Relaxed point defects in In3GaP4 (P-43m)

Each is one defect in a periodic cell, named by the atoms that it adds and removes. Nearby atoms may have rearranged, and its site needn't be the most stable one. Unless it was free, the lattice is the bulk crystal's, which may come from another functional.

Sn in place of one P atom (Ga6In18P23Sn, charge -1), loosely relaxed in r2SCAN:
48
Lattice="-5.7917 -5.7917 5.7917 -5.7917 5.7917 5.7917 -5.7917 0 -11.5834" pbc="T T T"
P -7.205 1.402 -7.16
In -8.612 -2.794 -5.865
Ga -5.771 0.03 -5.815
In -8.696 2.899 -5.777
Sn -10.203 -4.415 -4.418
P -7.13 -1.329 -4.418
P -10.199 1.386 -4.412
P -4.382 1.391 -4.436
In -5.817 -2.889 -2.894
In -14.49 0.03 -2.862
In -8.695 -0.006 -2.908
In -2.914 -0.016 -2.936
In -11.565 2.905 -2.917
In -5.758 2.868 -2.898
In -11.637 -2.791 -2.819
P -4.412 -1.392 -1.396
P -12.924 1.405 -1.404
P -7.174 1.378 -1.393
P -10.202 -1.323 -1.333
P -10.189 4.361 -1.342
In -8.676 -2.881 -0.017
Ga -11.59 0.03 0.04
Ga -5.791 -0.009 -0.019
In -8.696 2.852 0.02
P -4.396 1.379 1.331
P -12.927 -1.424 1.401
P -7.174 -1.374 1.382
P -10.206 1.385 1.43
P -7.177 4.377 1.38
In -5.791 -2.877 2.909
In -8.691 -0.014 2.907
In -2.874 0.032 2.852
In -5.781 2.847 2.854
In -14.397 -0.071 2.986
P -7.218 -4.419 4.348
P -10.193 -1.393 4.418
P -4.398 -1.317 4.356
P -7.183 1.384 4.396
P -4.419 4.346 4.351
P -12.922 1.375 4.458
Ga -5.876 5.693 5.691
In -8.657 -2.89 5.787
Ga -11.567 -0.013 5.826
Ga -5.793 0.008 5.785
In -8.73 2.854 5.788
P -7.224 4.352 7.147
P -7.213 -1.326 7.182
P -10.219 1.38 7.207

Sn in place of one P atom (Ga6In18P23Sn, charge +1), relaxed in r2SCAN:
48
Lattice="-5.7917 -5.7917 5.7917 -5.7917 5.7917 5.7917 -5.7917 0 -11.5834" pbc="T T T"
P -10.188 -1.454 -7.105
P -7.286 1.383 -7.107
In -8.423 -2.88 -5.839
Ga -11.59 -0.031 -5.761
Ga -5.803 0.073 -5.802
In -8.783 2.919 -5.779
Sn -10.331 -4.396 -4.488
P -12.977 -1.409 -4.382
P -7.095 -1.334 -4.393
P -10.208 1.368 -4.403
P -4.414 1.423 -4.438
In -2.947 -0.007 -2.957
In -11.573 2.923 -2.977
In -5.74 -2.862 -2.892
In -14.488 -0.009 -2.881
In -8.688 -0.004 -2.912
In -11.68 -2.842 -2.686
P -12.868 1.365 -1.457
P -10.232 4.496 -1.458
P -4.39 -1.372 -1.383
P -7.182 1.393 -1.412
P -10.166 -1.349 -1.338
In -8.665 -2.857 0.036
Ga -11.528 0.044 -0.001
Ga -5.795 -0.002 -0.023
In -8.689 2.919 -0.048
P -12.961 -1.362 1.328
P -7.149 -1.364 1.403
P -4.412 1.347 1.368
P -10.182 1.423 1.383
P -7.193 4.401 1.362
In -5.825 2.83 2.839
In -11.579 -2.883 2.896
In -5.792 -2.904 2.907
In -8.682 0.007 2.893
In -2.92 -0.028 2.898
In -14.188 -0.055 3.086
P -7.258 -4.409 4.324
P -4.46 4.353 4.326
P -10.195 -1.378 4.412
P -7.166 1.352 4.418
P -12.858 1.462 4.503
Ga -5.967 5.655 5.608
In -8.695 -2.914 5.793
Ga -11.54 -0.02 5.846
In -8.722 2.84 5.771
P -7.254 4.363 7.146
P -10.19 1.38 7.209

Sn in place of one P atom (Ga6In18P23Sn, charge +3), loosely relaxed in r2SCAN:
48
Lattice="-5.7917 -5.7917 5.7917 -5.7917 5.7917 5.7917 -5.7917 0 -11.5834" pbc="T T T"
P -7.25 1.363 -7.177
P -10.237 -1.487 -7.071
In -8.35 -2.823 -5.912
Ga -11.585 -0.011 -5.752
Ga -5.777 0.071 -5.818
In -8.712 2.924 -5.768
Sn -10.165 -4.766 -4.885
P -4.419 1.443 -4.463
P -7.068 -1.332 -4.405
P -10.159 1.362 -4.438
In -3.015 -0.008 -2.964
In -11.489 2.922 -2.997
In -14.453 0.045 -2.865
In -8.641 0.01 -2.925
In -11.766 -2.8 -2.769
P -12.794 1.375 -1.485
P -10.204 4.489 -1.453
P -10.126 -1.411 -1.432
P -7.166 1.4 -1.4
P -4.416 -1.355 -1.347
P -16.03 -1.144 -1.155
Ga -0.673 -0.209 -0.088
In -8.646 -2.87 0.019
Ga -11.484 0.016 -0.043
Ga -5.82 0.03 0.034
In -8.67 2.903 -0.029
P -12.892 -1.375 1.313
P -7.156 -1.378 1.415
P -10.161 1.399 1.368
P -7.214 4.437 1.39
P -1.634 -1.543 1.494
P -4.454 1.427 1.457
In -11.546 -2.891 2.913
In -5.804 -2.926 2.91
In -8.651 0.023 2.896
In -11.507 2.924 2.885
In -5.872 2.953 2.941
In -3.029 -0.017 2.96
In -14.122 -0.145 3.116
P -7.358 -4.363 4.345
P -10.21 -1.335 4.402
P -7.165 1.39 4.463
P -12.855 1.464 4.475
In -8.792 -2.874 5.81
Ga -11.574 -0.027 5.834
In -8.821 2.781 5.781
P -7.221 -1.396 7.163
P -10.247 1.324 7.232

Sn in place of one P atom (Ga6In18P23Sn, atomic moments summing to 0.6 μB), loosely relaxed in r2SCAN:
48
Lattice="-5.7917 -5.7917 5.7917 -5.7917 5.7917 5.7917 -5.7917 0 -11.5834" pbc="T T T"
P -10.189 -1.388 -7.165
P -7.247 1.393 -7.136
In -8.505 -2.831 -5.858
Ga -11.589 -0.011 -5.78
Ga -5.79 0.055 -5.808
In -8.738 2.909 -5.779
Sn -10.256 -4.415 -4.441
P -7.114 -1.329 -4.4
P -10.204 1.376 -4.409
P -4.399 1.406 -4.435
In -5.775 -2.872 -2.89
In -14.496 0.013 -2.877
In -8.694 -0.002 -2.906
In -2.927 -0.01 -2.944
In -11.568 2.914 -2.947
In -11.663 -2.814 -2.757
P -4.398 -1.381 -1.387
P -12.898 1.382 -1.433
P -7.178 1.385 -1.4
P -10.213 4.428 -1.396
P -10.186 -1.335 -1.335
In -8.673 -2.869 0.01
Ga -11.556 0.041 0.021
Ga -5.793 -0.007 -0.02
In -8.693 2.89 -0.017
P -4.403 1.362 1.349
P -12.934 -1.398 1.361
P -7.162 -1.37 1.393
P -10.192 1.408 1.407
P -7.186 4.388 1.372
In -5.802 2.838 2.845
In -11.565 -2.906 2.897
In -5.794 -2.891 2.909
In -8.688 -0.004 2.9
In -2.9 -0.002 2.876
In -14.29 -0.06 3.022
P -7.234 -4.417 4.342
P -4.439 4.348 4.338
P -10.195 -1.387 4.414
P -7.175 1.368 4.405
P -12.894 1.419 4.474
Ga -5.917 5.67 5.656
In -8.674 -2.902 5.791
Ga -11.559 -0.018 5.83
In -8.725 2.845 5.78
P -7.239 4.354 7.149
P -7.202 -1.364 7.193
P -10.212 1.38 7.203

Sn in place of one P atom (Ga6In18P23Sn, charge +2, atomic moments summing to 0.6 μB), relaxed in r2SCAN:
48
Lattice="-5.7917 -5.7917 5.7917 -5.7917 5.7917 5.7917 -5.7917 0 -11.5834" pbc="T T T"
P -7.251 1.365 -7.162
P -10.211 -1.463 -7.108
In -8.404 -2.799 -5.833
Ga -11.586 -0.013 -5.779
Ga -5.765 0.079 -5.824
In -8.767 2.905 -5.794
Sn -10.354 -4.422 -4.532
P -4.398 1.428 -4.451
P -7.056 -1.306 -4.391
P -10.197 1.358 -4.414
In -2.951 -0.021 -2.971
In -11.571 2.901 -2.972
In -8.659 0.016 -2.922
In -11.748 -2.716 -2.668
P -10.225 4.487 -1.476
P -4.384 -1.375 -1.385
P -10.13 -1.341 -1.352
P -12.894 1.363 -1.428
P -7.163 1.394 -1.413
In -8.674 2.914 -0.059
In -8.644 -2.877 0.021
Ga -11.522 0.041 -0.002
Ga -5.792 -0.009 -0.023
P -12.943 -1.381 1.307
P -7.138 -1.38 1.39
P -10.167 1.416 1.368
P -4.42 1.354 1.374
P -7.191 4.404 1.351
In -5.835 2.846 2.838
In -11.564 -2.891 2.888
In -5.795 -2.929 2.895
In -8.667 -0.005 2.873
In -2.94 -0.042 2.885
In -11.509 2.923 2.889
In -14.172 -0.083 3.063
P -7.269 -4.418 4.324
P -10.193 -1.376 4.391
P -7.166 1.351 4.403
P -4.469 4.37 4.358
P -12.853 1.452 4.471
Ga -6.07 5.602 5.624
In -8.723 -2.925 5.773
Ga -11.546 -0.035 5.821
In -8.74 2.809 5.752
P -7.205 -1.397 7.162
P -10.204 1.356 7.191
P -7.293 4.311 7.164
In -8.716 0.001 8.714

Ag in place of one In atom (AgGa6In17P24, charge -2), loosely relaxed in r2SCAN:
48
Lattice="-5.7917 -5.7917 5.7917 -5.7917 5.7917 5.7917 -5.7917 0 -11.5834" pbc="T T T"
In -8.641 0.014 -8.632
P -10.196 -1.385 -7.167
P -7.104 1.415 -7.219
In -8.733 -2.955 -5.757
Ga -5.855 0.006 -5.803
In -8.638 2.837 -5.826
P -10.266 -4.379 -4.366
P -12.9 -1.417 -4.378
P -7.207 -1.398 -4.392
P -10.196 1.387 -4.41
P -4.41 1.375 -4.41
P -12.958 4.41 -4.412
Ag -11.577 -2.888 -2.899
In -5.817 -2.892 -2.885
In -14.424 -0.034 -2.938
In -8.738 -0.033 -2.854
In -2.894 0.008 -2.896
In -11.581 2.887 -2.895
P -15.955 -1.398 -1.399
P -10.262 -1.415 -1.414
P -4.414 -1.38 -1.379
P -12.966 1.385 -1.381
P -7.171 1.388 -1.387
P -10.205 4.412 -1.378
In -8.737 -2.852 -0.032
Ga -17.309 0.004 0.011
Ga -11.547 -0.017 -0.022
Ga -5.785 0.017 0.017
In -8.691 2.9 -0.007
P -12.967 -1.386 1.376
P -7.177 -1.385 1.388
P -10.202 1.403 1.399
P -4.371 1.385 1.387
P -7.168 4.411 1.38
In -14.521 0.014 2.84
In -11.583 -2.891 2.883
In -5.786 -2.89 2.909
In -8.686 0.013 2.897
In -5.762 2.901 2.885
P -7.168 -4.416 4.41
P -10.196 -1.385 4.406
P -13 1.384 4.405
P -7.168 1.404 4.394
In -8.633 -2.853 5.822
Ga -11.586 0.017 5.777
Ga -5.825 -0.016 5.813
In -8.682 2.9 5.798
P -10.199 1.388 7.18

Ag in place of one In atom (AgGa6In17P24), relaxed in r2SCAN:
48
Lattice="-5.7917 -5.7917 5.7917 -5.7917 5.7917 5.7917 -5.7917 0 -11.5834" pbc="T T T"
In -8.579 0.025 -8.693
P -7.014 1.378 -7.167
In -8.785 -2.908 -5.774
In -8.585 2.885 -5.809
Ga -5.809 -0.053 -5.726
P -10.356 -4.411 -4.409
P -12.789 -1.363 -4.425
P -7.243 -1.416 -4.374
P -10.165 1.413 -4.431
P -4.431 1.375 -4.374
Ag -11.587 -2.893 -2.897
In -5.827 -2.899 -2.866
In -14.391 -0.028 -2.924
In -8.773 -0.032 -2.87
In -2.892 0 -2.896
In -11.581 2.895 -2.896
In -5.807 2.9 -2.861
P -15.917 -1.416 -1.418
P -10.38 -1.368 -1.369
P -4.415 -1.383 -1.385
P -12.999 1.416 -1.359
P -7.199 1.356 -1.37
P -10.211 4.385 -1.344
In -8.783 -2.884 -0.024
Ga -5.778 -0.001 0.008
In -8.679 2.883 0.017
Ga -11.625 0.058 0.056
P -7.196 -1.391 1.36
P -12.985 -1.346 1.438
P -10.207 1.406 1.42
P -4.352 1.388 1.376
P -7.165 4.405 1.385
In -5.768 -2.891 2.863
In -14.583 0.025 2.9
In -8.685 -0.003 2.895
In -5.749 2.894 2.864
P -7.144 -4.418 4.376
P -10.177 -1.386 4.432
P -4.386 -1.346 4.36
P -13.017 1.389 4.416
P -7.165 1.407 4.37
Ga -5.75 0.06 5.737
Ga -5.764 5.738 5.729
In -8.587 -2.885 5.811
Ga -11.594 -0.001 5.786
In -8.693 2.884 5.772
P -7.157 4.385 7.137
P -10.174 1.359 7.161

Ag in place of one In atom (AgGa6In17P24, charge +2), relaxed in r2SCAN:
48
Lattice="-5.7917 -5.7917 5.7917 -5.7917 5.7917 5.7917 -5.7917 0 -11.5834" pbc="T T T"
In -8.543 0.11 -8.756
P -7.109 1.37 -7.091
P -10.252 4.388 -7.067
Ga -11.32 -0.039 -5.936
In -8.687 -2.796 -5.807
Ga -5.883 -0.044 -5.691
In -8.639 2.874 -5.733
P -10.914 -3.764 -4.821
P -12.2 -2.028 -4.835
P -10.164 1.345 -4.395
P -4.489 1.375 -4.401
P -7.233 -1.421 -4.296
In -2.995 -0.068 -2.99
In -11.586 2.898 -2.965
In -5.799 -2.903 -2.821
In -8.752 -0.027 -2.796
In -5.793 2.903 -2.843
Ag -11.631 -2.868 -2.621
In -14.695 0.2 -2.594
P -7.184 1.376 -1.369
P -7.166 -4.356 -1.251
P -4.395 -1.4 -1.35
P -10.341 -1.32 -1.287
P -12.933 1.426 -1.325
P -10.295 4.367 -1.322
Ga -0.209 0.057 -0.147
In -8.809 -2.87 0.034
Ga -5.773 0.014 0.001
In -8.688 2.856 0.025
Ga -11.569 0.077 0.127
P -7.194 -1.364 1.34
P -12.999 -1.327 1.437
P -4.38 1.415 1.382
P -7.177 4.373 1.389
P -10.184 1.421 1.481
In -5.784 -2.884 2.797
In -8.639 0 2.917
In -5.791 2.879 2.902
In -14.295 -0.209 3.254
P -7.28 -4.417 4.172
P -4.258 -1.368 4.177
P -10.171 -1.356 4.431
P -7.097 1.315 4.452
In -8.685 -2.961 5.722
Ga -11.571 -0.038 5.842
In -8.626 2.879 5.767
P -10.131 1.35 7.148
P -7.157 4.433 7.126

Ag in place of one In atom (AgGa6In17P24, charge +4), loosely relaxed in r2SCAN:
48
Lattice="-5.7917 -5.7917 5.7917 -5.7917 5.7917 5.7917 -5.7917 0 -11.5834" pbc="T T T"
In -8.53 0.201 -8.745
P -7.113 1.521 -7.07
P -10.295 4.364 -7.06
In -8.58 -2.756 -5.881
Ga -11.354 0.037 -5.916
Ga -5.771 0.049 -5.711
In -8.708 2.923 -5.674
P -12.2 -2.12 -4.957
P -10.827 -3.74 -4.936
P -7.166 -1.354 -4.372
P -10.185 1.334 -4.356
P -4.431 1.406 -4.356
In -2.967 -0.1 -2.965
In -11.596 2.904 -2.94
In -8.741 -0.089 -2.836
In -5.816 2.872 -2.829
Ag -11.523 -2.881 -2.709
In -14.767 0.215 -2.571
P -4.409 -1.396 -1.353
P -7.216 1.331 -1.359
P -12.923 1.368 -1.355
P -10.291 4.399 -1.338
P -10.313 -1.429 -1.24
Ga -0.229 -0.011 -0.117
Ga -5.787 -0.011 0.007
In -8.718 2.847 0.004
In -8.697 -2.9 0.108
Ga -11.619 0.01 0.129
P -1.4 -1.352 1.392
P -7.186 -1.335 1.39
P -10.203 1.375 1.428
P -4.424 1.403 1.383
P -7.197 4.353 1.367
P -13.014 -1.349 1.469
In -5.776 -2.869 2.8
In -8.68 0.003 2.939
In -11.559 2.889 2.929
In -5.835 2.87 2.896
In -14.265 -0.193 3.28
P -7.246 -4.426 4.199
P -4.28 -1.308 4.218
P -10.204 -1.37 4.438
P -7.142 1.335 4.472
P -12.916 1.455 4.527
In -8.75 -3.011 5.683
Ga -11.584 -0.046 5.85
In -8.663 2.894 5.793
P -10.159 1.351 7.155

Ag in place of one In atom (AgGa6In17P24, charge -1, atomic moments summing to 0.6 μB), relaxed in r2SCAN:
48
Lattice="-5.7917 -5.7917 5.7917 -5.7917 5.7917 5.7917 -5.7917 0 -11.5834" pbc="T T T"
In -8.599 0.017 -8.67
P -7.053 1.388 -7.188
In -8.756 -2.933 -5.771
Ga -5.827 -0.036 -5.764
In -8.603 2.86 -5.82
P -10.305 -4.403 -4.398
P -12.835 -1.385 -4.413
P -7.223 -1.415 -4.383
P -10.173 1.399 -4.426
P -4.419 1.369 -4.394
Ag -11.585 -2.897 -2.902
In -5.818 -2.9 -2.877
In -14.398 -0.032 -2.937
In -8.754 -0.037 -2.867
In -2.886 0.001 -2.899
In -11.576 2.886 -2.899
In -5.795 2.896 -2.885
P -15.924 -1.412 -1.417
P -10.321 -1.39 -1.389
P -4.406 -1.386 -1.388
P -12.978 1.399 -1.372
P -7.182 1.365 -1.383
P -10.203 4.391 -1.364
In -8.761 -2.875 -0.032
Ga -17.318 -0.036 -0.032
Ga -11.585 0.021 0.021
Ga -5.774 0.003 0.007
In -8.678 2.886 0.002
P -12.972 -1.369 1.408
P -7.183 -1.393 1.365
P -10.198 1.403 1.408
P -4.351 1.381 1.374
P -7.16 4.403 1.381
In -5.77 -2.894 2.877
In -14.55 0.017 2.869
In -8.679 -0.001 2.891
In -5.745 2.893 2.868
P -7.144 -4.423 4.387
P -10.178 -1.391 4.418
P -4.387 -1.367 4.38
P -13.005 1.381 4.408
P -7.159 1.404 4.373
In -8.597 -2.874 5.811
Ga -11.586 0.003 5.778
Ga -5.777 0.024 5.764
In -8.68 2.887 5.779
P -7.155 4.392 7.149
P -10.179 1.368 7.164

Ag in place of one In atom (AgGa6In17P24, charge +1, atomic moments summing to 1.7 μB), loosely relaxed in r2SCAN:
48
Lattice="-5.7917 -5.7917 5.7917 -5.7917 5.7917 5.7917 -5.7917 0 -11.5834" pbc="T T T"
In -8.651 0.022 -8.718
P -7.128 1.411 -7.193
In -8.704 -2.888 -5.795
Ga -11.547 0.004 -5.797
Ga -5.771 0.005 -5.786
In -8.665 2.905 -5.792
P -10.25 -4.373 -4.386
P -12.895 -1.415 -4.392
P -7.184 -1.381 -4.416
P -10.184 1.389 -4.408
P -4.416 1.395 -4.39
Ag -11.582 -2.899 -2.891
In -5.793 -2.896 -2.9
In -14.455 -0.021 -2.894
In -8.703 -0.02 -2.899
In -2.896 -0.004 -2.896
In -11.58 2.901 -2.897
In -5.805 2.897 -2.875
P -15.98 -1.378 -1.374
P -10.265 -1.413 -1.4
P -4.408 -1.384 -1.386
P -12.976 1.39 -1.382
P -7.193 1.369 -1.379
P -10.2 4.402 -1.371
In -8.704 -2.911 -0.006
Ga -11.613 0.005 0.005
Ga -5.791 -0.003 -0.004
Ga -0.02 0.007 -0.006
In -8.682 2.889 0.012
P -12.984 -1.362 1.407
P -7.182 -1.387 1.37
P -10.198 1.373 1.383
P -4.409 1.388 1.38
P -7.172 4.407 1.391
In -5.772 -2.898 2.873
In -14.511 0.025 2.925
In -8.685 -0.011 2.896
In -5.786 2.897 2.9
P -7.165 -4.396 4.389
P -10.191 -1.385 4.422
P -4.388 -1.365 4.386
P -12.961 1.389 4.413
P -7.169 1.372 4.411
In -8.667 -2.909 5.796
Ga -11.582 -0.004 5.797
In -8.689 2.887 5.778
P -10.177 1.366 7.169
P -7.171 4.4 7.162

Ag in place of one In atom (AgGa6In17P24, charge +3, atomic moments summing to 0.6 μB), relaxed in r2SCAN:
48
Lattice="-5.7917 -5.7917 5.7917 -5.7917 5.7917 5.7917 -5.7917 0 -11.5834" pbc="T T T"
In -8.552 0.153 -8.757
P -7.134 1.454 -7.091
P -10.28 4.376 -7.059
Ga -11.335 -0.007 -5.91
In -8.629 -2.773 -5.844
Ga -5.829 0.018 -5.713
In -8.684 2.899 -5.697
P -10.867 -3.754 -4.893
P -12.207 -2.099 -4.901
P -10.179 1.339 -4.364
P -4.46 1.395 -4.383
P -7.194 -1.383 -4.341
In -2.98 -0.083 -2.982
In -11.594 2.902 -2.947
In -5.783 -2.901 -2.847
In -8.734 -0.056 -2.818
In -5.803 2.886 -2.833
Ag -11.541 -2.88 -2.664
In -14.744 0.22 -2.568
P -4.401 -1.399 -1.356
P -7.2 1.355 -1.363
P -10.313 -1.369 -1.263
P -12.925 1.393 -1.333
P -10.293 4.389 -1.331
Ga -0.23 0.019 -0.131
Ga -5.781 0 0
In -8.707 2.851 0.014
In -8.746 -2.883 0.075
Ga -11.585 0.037 0.132
P -1.388 -1.359 1.365
P -7.187 -1.348 1.368
P -4.409 1.41 1.379
P -7.19 4.364 1.375
P -13.004 -1.342 1.452
P -10.19 1.398 1.457
In -5.779 -2.875 2.801
In -8.652 0.005 2.931
In -5.817 2.876 2.899
In -14.271 -0.208 3.27
P -7.265 -4.422 4.181
P -4.268 -1.337 4.201
P -10.185 -1.361 4.433
P -7.114 1.322 4.472
P -12.935 1.447 4.53
In -8.726 -2.992 5.697
Ga -11.578 -0.041 5.845
In -8.647 2.886 5.778
P -10.145 1.351 7.153

Fe in place of one In atom (FeGa6In17P24, charge -1, atomic moments summing to 3.5 μB), relaxed in r2SCAN:
48
Lattice="-5.7917 -5.7917 5.7917 -5.7917 5.7917 5.7917 -5.7917 0 -11.5834" pbc="T T T"
P -7.169 -1.375 -10.204
In -8.638 0.026 -8.649
P -7.064 1.475 -7.27
P -10.193 -1.374 -7.173
Ga -11.538 -5.762 -5.762
In -8.733 -2.929 -5.761
Ga -11.603 -0.027 -5.758
Ga -5.834 0.028 -5.819
In -8.637 2.864 -5.824
P -7.196 -1.384 -4.413
P -10.19 1.39 -4.418
P -4.412 1.388 -4.419
P -10.307 -4.315 -4.312
P -12.853 -1.47 -4.318
Fe -11.582 -2.891 -2.895
In -5.805 -2.895 -2.904
In -14.426 -0.043 -2.914
In -8.738 -0.041 -2.878
In -2.892 0.022 -2.897
In -11.581 2.896 -2.895
In -5.798 2.898 -2.899
P -10.309 -1.47 -1.473
P -15.968 -1.383 -1.375
P -4.4 -1.383 -1.389
P -12.973 1.387 -1.373
P -7.183 1.369 -1.394
P -10.202 4.419 -1.378
In -8.732 -2.87 -0.046
Ga -11.557 -0.026 -0.034
Ga -5.786 0.005 0.004
In -8.688 2.892 -0.01
P -12.969 -1.373 1.38
P -7.178 -1.392 1.371
P -10.196 1.383 1.385
P -4.383 1.38 1.391
P -7.178 4.404 1.388
In -5.781 -2.895 2.899
In -14.525 0.025 2.855
In -8.686 -0.008 2.897
In -5.771 2.898 2.905
P -7.168 -4.404 4.42
P -10.194 -1.392 4.424
P -12.989 1.38 4.399
P -7.172 1.383 4.407
In -8.638 -2.869 5.838
Ga -11.588 0.007 5.788
In -8.683 2.893 5.798
P -10.186 1.369 7.185

Fe in place of one In atom (FeGa6In17P24, charge +1, atomic moments summing to 3.6 μB), relaxed in r2SCAN:
48
Lattice="-5.7917 -5.7917 5.7917 -5.7917 5.7917 5.7917 -5.7917 0 -11.5834" pbc="T T T"
In -8.624 0.044 -8.701
P -7.004 1.492 -7.264
In -8.738 -2.888 -5.772
Ga -11.536 0.013 -5.808
Ga -5.77 0.005 -5.786
In -8.631 2.904 -5.812
P -7.192 -1.379 -4.424
P -10.172 1.4 -4.426
P -4.421 1.394 -4.392
P -10.363 -4.3 -4.31
P -12.777 -1.46 -4.315
Fe -11.584 -2.889 -2.895
In -14.428 -0.038 -2.888
In -8.736 -0.041 -2.911
In -2.891 0.004 -2.897
In -11.581 2.9 -2.895
In -5.811 2.896 -2.865
P -10.39 -1.465 -1.472
P -15.968 -1.376 -1.366
P -4.407 -1.389 -1.395
P -7.21 1.347 -1.387
P -12.995 1.403 -1.367
P -10.199 4.408 -1.375
In -8.74 -2.91 -0.035
Ga -11.633 0.014 0.013
Ga -5.793 -0.013 -0.008
Ga -0.011 0.007 -0.002
In -8.681 2.884 0.008
P -12.991 -1.361 1.414
P -7.198 -1.398 1.352
P -10.197 1.364 1.379
P -4.397 1.387 1.382
P -7.169 4.397 1.394
In -5.768 -2.894 2.866
In -14.537 0.041 2.906
In -8.687 -0.022 2.898
In -11.593 2.889 2.879
In -5.771 2.891 2.913
P -7.156 -4.396 4.397
P -10.178 -1.399 4.442
P -4.38 -1.36 4.38
P -12.975 1.387 4.408
P -7.171 1.367 4.41
In -8.631 -2.908 5.825
Ga -11.58 -0.011 5.801
In -8.69 2.885 5.78
P -10.165 1.352 7.177
P -7.17 4.409 7.167

Fe in place of one In atom (FeGa6In17P24, charge +3, atomic moments summing to 2.2 μB), loosely relaxed in r2SCAN:
48
Lattice="-5.7917 -5.7917 5.7917 -5.7917 5.7917 5.7917 -5.7917 0 -11.5834" pbc="T T T"
P -6.979 1.558 -7.332
P -10.219 4.436 -7.131
In -8.702 -2.845 -5.788
Ga -11.503 0.004 -5.802
Ga -5.709 0.018 -5.8
In -8.664 2.947 -5.799
P -7.155 -1.357 -4.446
P -10.164 1.386 -4.422
P -4.423 1.418 -4.397
P -12.748 -1.541 -4.263
P -10.409 -4.227 -4.244
Fe -11.585 -2.885 -2.889
In -14.472 -0.035 -2.856
In -8.689 -0.033 -2.932
In -2.893 0.001 -2.899
In -11.578 2.894 -2.898
In -5.818 2.893 -2.855
P -10.416 -1.535 -1.521
P -4.402 -1.385 -1.397
P -7.208 1.334 -1.381
P -12.995 1.392 -1.371
P -10.197 4.401 -1.385
In -8.684 -2.94 -0.022
Ga -11.659 0.007 0.009
Ga -5.795 -0.021 -0.01
Ga -0.083 0.016 0.007
In -8.664 2.881 0.013
P -10.191 1.342 1.348
P -12.994 -1.353 1.418
P -7.194 -1.394 1.351
P -4.438 1.39 1.398
P -7.172 4.407 1.395
In -2.858 0.045 2.838
In -5.76 -2.901 2.852
In -8.686 -0.027 2.895
In -11.557 2.893 2.857
In -5.811 2.895 2.932
In -14.51 0.047 2.953
P -7.157 -4.372 4.398
P -10.179 -1.396 4.44
P -4.378 -1.357 4.378
P -7.172 1.34 4.441
P -12.934 1.392 4.395
In -8.69 -2.941 5.813
Ga -11.575 -0.019 5.802
In -8.705 2.876 5.772
P -10.159 1.333 7.174
P -7.176 4.395 7.176

Fe in place of one In atom (FeGa6In17P24, charge -3, atomic moments summing to 2.1 μB), loosely relaxed in r2SCAN:
48
Lattice="-5.7917 -5.7917 5.7917 -5.7917 5.7917 5.7917 -5.7917 0 -11.5834" pbc="T T T"
P -7.165 -1.366 -10.195
In -8.635 0.036 -8.62
P -7.06 1.514 -7.293
P -10.187 -1.379 -7.155
In -8.73 -2.947 -5.752
Ga -5.851 0.054 -5.836
In -8.642 2.844 -5.831
Ga -11.516 -5.736 -5.739
Ga -11.639 -0.09 -5.697
P -7.199 -1.367 -4.419
P -10.193 1.364 -4.411
P -4.402 1.401 -4.418
P -10.302 -4.278 -4.288
P -12.796 -1.58 -4.212
Fe -11.594 -2.991 -2.906
In -5.8 -2.883 -2.925
In -14.388 -0.073 -2.944
In -2.894 0.032 -2.89
In -11.577 2.872 -2.9
In -8.77 -0.078 -2.841
P -10.362 -1.6 -1.598
P -15.968 -1.365 -1.369
P -4.416 -1.363 -1.376
P -12.961 1.368 -1.382
P -7.187 1.39 -1.394
P -10.202 4.427 -1.393
In -8.755 -2.837 -0.089
Ga -11.519 -0.104 -0.111
Ga -5.8 0.04 0.021
In -8.694 2.911 -0.005
P -12.971 -1.383 1.36
P -7.196 -1.376 1.376
P -10.205 1.382 1.365
P -4.391 1.392 1.412
P -7.171 4.427 1.381
In -14.522 0.034 2.824
In -11.589 -2.877 2.89
In -5.779 -2.879 2.904
In -8.687 0.043 2.9
In -5.78 2.914 2.923
P -7.174 -4.392 4.43
P -10.179 -1.374 4.426
P -12.985 1.391 4.38
P -7.166 1.391 4.428
Ga -11.58 0.041 5.777
In -8.683 2.914 5.797
In -8.62 -2.834 5.882
P -10.184 1.386 7.187

Fe in place of one In atom (FeGa6In17P24, charge -2, atomic moments summing to 2.7 μB), relaxed in r2SCAN:
48
Lattice="-5.7917 -5.7917 5.7917 -5.7917 5.7917 5.7917 -5.7917 0 -11.5834" pbc="T T T"
P -7.174 -1.37 -10.197
In -8.628 0.039 -8.621
P -7.043 1.508 -7.3
P -10.198 -1.371 -7.166
Ga -5.85 0.04 -5.842
In -8.625 2.845 -5.839
Ga -11.521 -5.75 -5.741
In -8.746 -2.943 -5.747
Ga -11.618 -0.048 -5.726
P -7.195 -1.379 -4.417
P -10.19 1.392 -4.417
P -4.41 1.384 -4.424
P -10.325 -4.281 -4.284
P -12.835 -1.51 -4.278
Fe -11.58 -2.893 -2.897
In -5.812 -2.894 -2.908
In -14.406 -0.056 -2.927
In -8.754 -0.056 -2.867
In -2.894 0.02 -2.898
In -11.587 2.889 -2.896
P -10.327 -1.509 -1.514
P -15.964 -1.377 -1.373
P -4.403 -1.382 -1.383
P -12.973 1.387 -1.368
P -7.184 1.373 -1.398
P -10.202 4.42 -1.389
In -8.748 -2.849 -0.06
Ga -11.544 -0.052 -0.062
Ga -5.79 0.014 0.011
In -8.692 2.897 -0.012
P -12.969 -1.374 1.373
P -7.178 -1.393 1.376
P -10.201 1.38 1.378
P -4.376 1.379 1.391
P -7.17 4.406 1.387
In -14.535 0.038 2.828
In -11.59 -2.893 2.882
In -5.782 -2.895 2.909
In -8.687 -0.001 2.896
In -5.762 2.897 2.91
P -7.171 -4.41 4.425
P -10.194 -1.394 4.419
P -12.995 1.383 4.4
P -7.167 1.378 4.413
Ga -11.584 0.015 5.779
In -8.679 2.892 5.803
In -8.623 -2.85 5.851
P -10.188 1.371 7.19
